Relaxed structures: P42/mnm RuO2(101) on C2/m Al2O3(100)

2 cells of RuO2(101) on 3 of Al2O3(100), with [10-1] along [001]; the film is strained by +3.0% and −2.6% in the plane and +0.0% along its normal. The learned potential PET-MAD placed the film on the substrate, for up to three pairs of terminations. DFT then relaxed up to 6 Å on each side of the interface, with the rest of the substrate held and the rest of the film rigid, and the same atoms of each slab alone.

The interface (48 Al, 112 O and 20 Ru atoms), relaxed in r2SCAN+rVV10:
180
Lattice="0 5.6097 0 -8.7086 0 0 0 0 48" pbc="T T F"
O -7.257 1.139 6.866
O -4.354 1.139 6.866
O -1.451 1.139 6.866
O -7.258 4.311 6.89
O -4.355 4.311 6.89
O -1.452 4.311 6.89
Al -5.805 5.534 7.124
Al -2.902 5.534 7.124
Al 0 5.534 7.124
Al -7.256 2.719 7.704
Al -4.354 2.719 7.704
Al -1.451 2.719 7.704
O -5.805 2.703 8.719
O -2.902 2.703 8.719
O 0.001 2.703 8.719
O -5.805 5.559 8.943
O -2.902 5.559 8.943
O 0.001 5.559 8.943
Al -7.256 5.522 9.91
Al -4.354 5.522 9.91
Al -1.451 5.522 9.91
Al -5.805 2.798 10.601
Al -2.902 2.798 10.601
Al 0.001 2.798 10.601
O -7.256 3.965 10.694
O -4.354 3.965 10.694
O -1.451 3.965 10.694
O -7.256 1.454 10.799
O -4.353 1.454 10.799
O -1.451 1.454 10.799
O -5.806 2.636 12.547
O -2.903 2.636 12.547
O 0 2.636 12.547
O -5.806 0.106 12.675
O -2.903 0.106 12.675
O 0 0.106 12.675
Al -7.257 1.284 12.717
Al -4.354 1.284 12.717
Al -1.451 1.284 12.717
Al -5.806 4.162 13.485
Al -2.903 4.162 13.485
Al 0 4.162 13.485
O -7.257 4.113 14.467
O -4.354 4.113 14.467
O -1.451 4.113 14.467
O -7.257 1.406 14.576
O -4.354 1.406 14.576
O -1.451 1.406 14.576
Al -5.806 1.357 15.557
Al -2.903 1.357 15.557
Al 0 1.357 15.557
Al -7.257 4.235 16.325
Al -4.354 4.235 16.325
Al -1.451 4.235 16.325
O -5.806 5.413 16.367
O -2.903 5.413 16.367
O 0 5.413 16.367
O -5.806 2.883 16.495
O -2.903 2.883 16.495
O 0 2.883 16.495
O -7.257 4.061 18.249
O -4.354 4.061 18.249
O -1.451 4.061 18.249
O -7.257 1.531 18.377
O -4.354 1.531 18.377
O -1.451 1.531 18.377
Al -5.806 2.709 18.419
Al -2.903 2.709 18.419
Al 0 2.709 18.419
Al -7.257 5.587 19.187
Al -4.354 5.587 19.187
Al -1.451 5.587 19.187
O -5.806 5.538 20.169
O -2.903 5.538 20.169
O 0 5.538 20.169
O -5.806 2.831 20.277
O -2.903 2.831 20.277
O 0 2.831 20.277
Al -7.257 2.782 21.259
Al -4.354 2.782 21.259
Al -1.451 2.782 21.259
Al -5.806 0.05 22.027
Al -2.903 0.05 22.027
Al 0 0.05 22.027
O -7.257 1.228 22.069
O -4.354 1.228 22.069
O -1.451 1.228 22.069
O -7.257 4.308 22.197
O -4.354 4.308 22.197
O -1.451 4.308 22.197
O -5.772 5.478 23.949
O -0.027 5.481 23.945
O -5.78 2.966 24.045
O -2.911 5.492 23.969
O -2.894 2.957 24.086
O -0.036 2.97 24.067
Al -7.26 4.12 24.109
Al -4.341 4.135 24.142
Al -1.465 4.149 24.149
Al -5.764 1.411 24.833
Al -0.043 1.41 24.845
Al -2.902 1.411 24.905
O -7.253 1.379 25.706
O -1.466 1.325 25.894
O -4.344 1.429 25.895
O -7.26 4.232 25.93
O -4.325 4.21 26.046
O -1.486 4.25 26.056
Al -8.685 4.161 26.963
Al -5.832 4.263 26.957
Al -2.91 4.207 27.109
Al -7.258 1.405 27.488
O -8.66 2.561 27.645
O -5.867 0.235 27.67
Al -4.417 1.42 27.758
Al -1.396 1.367 27.765
O -8.531 0.095 27.851
O -5.983 2.729 27.852
O -2.962 0.139 28.037
O -2.832 2.66 28.023
O -1.036 1.301 29.582
O -4.861 1.446 29.561
O -0.671 4.148 29.639
O -4.749 4.192 29.576
Ru -8.443 0.031 30.215
Ru -5.929 2.912 30.205
Ru -3.896 0.042 30.326
Ru -1.783 2.879 30.322
O -7.386 1.683 30.914
O -7 4.482 30.94
O -2.662 4.464 31.144
O -3.002 1.678 31.174
O -4.804 0.242 32.014
O -0.399 0.221 32.026
O -5.269 3.048 32.017
O -0.883 3.043 32.025
Ru -8.248 1.853 32.751
Ru -3.942 1.857 32.834
Ru -6.137 4.667 32.76
Ru -1.74 4.662 32.831
O -6.95 0.687 33.56
O -2.616 0.666 33.605
O -7.437 3.488 33.557
O -3.068 3.472 33.602
O -4.785 2.018 34.594
O -0.405 2.007 34.552
O -5.274 4.814 34.555
O -0.9 4.821 34.596
Ru -6.106 0.843 35.352
Ru -1.752 0.843 35.352
Ru -8.283 3.648 35.353
Ru -3.929 3.648 35.353
O -6.905 2.511 36.105
O -2.551 2.511 36.105
O -7.484 5.314 36.105
O -3.13 5.314 36.105
O -5.267 1.022 37.124
O -0.913 1.022 37.124
O -4.767 3.826 37.126
O -0.412 3.826 37.126
Ru -6.079 2.647 37.907
Ru -1.724 2.647 37.907
Ru -8.31 5.452 37.908
Ru -3.956 5.452 37.908
O -7.421 1.456 38.662
O -3.066 1.456 38.662
O -6.967 4.262 38.663
O -2.612 4.262 38.663
O -5.201 2.8 39.669
O -0.847 2.8 39.669
O -4.833 5.605 39.672
O -0.479 5.605 39.672
Ru -8.159 1.637 40.423
Ru -3.805 1.637 40.423
Ru -6.226 4.442 40.423
Ru -1.872 4.442 40.423
O -7.049 0.341 41.162
O -2.695 0.341 41.162
O -7.338 3.143 41.158
O -2.983 3.143 41.158

The strained slab of P42/mnm RuO2(101) alone (40 O and 20 Ru atoms), relaxed in r2SCAN+rVV10:
60
Lattice="0 5.6097 0 -8.7086 0 0 0 0 25.6" pbc="T T F"
O -5.161 1.316 6.992
O -0.806 1.316 6.992
O -4.886 4.121 6.992
O -0.531 4.12 6.992
Ru -8.425 0.013 7.737
Ru -4.07 0.013 7.737
Ru -5.976 2.817 7.736
Ru -1.621 2.817 7.737
O -7.377 1.658 8.488
O -3.022 1.657 8.488
O -7.024 4.462 8.488
O -2.669 4.462 8.488
O -4.815 0.238 9.487
O -0.46 0.238 9.487
O -5.231 3.043 9.487
O -0.877 3.043 9.487
Ru -8.268 1.837 10.246
Ru -3.914 1.837 10.246
Ru -6.132 4.642 10.246
Ru -1.778 4.642 10.246
O -6.971 0.653 11.038
O -2.617 0.653 11.038
O -7.429 3.458 11.038
O -3.075 3.458 11.038
O -4.776 1.993 12.029
O -0.422 1.993 12.029
O -5.27 4.797 12.029
O -0.915 4.797 12.029
Ru -6.111 0.824 12.806
Ru -1.757 0.824 12.806
Ru -8.289 3.629 12.807
Ru -3.934 3.629 12.807
O -6.91 2.492 13.559
O -2.556 2.492 13.559
O -7.489 5.295 13.559
O -3.135 5.295 13.559
O -5.272 1.003 14.578
O -0.918 1.003 14.578
O -4.772 3.807 14.58
O -0.418 3.807 14.58
Ru -6.084 2.628 15.361
Ru -1.73 2.628 15.361
Ru -8.316 5.433 15.362
Ru -3.961 5.433 15.362
O -7.426 1.437 16.116
O -3.071 1.437 16.116
O -6.972 4.244 16.117
O -2.617 4.244 16.117
O -5.206 2.781 17.123
O -0.852 2.781 17.123
O -4.838 5.587 17.126
O -0.484 5.587 17.126
Ru -8.164 1.619 17.877
Ru -3.81 1.619 17.877
Ru -6.231 4.423 17.877
Ru -1.877 4.423 17.877
O -7.054 0.322 18.616
O -2.7 0.322 18.616
O -7.343 3.124 18.612
O -2.989 3.124 18.612
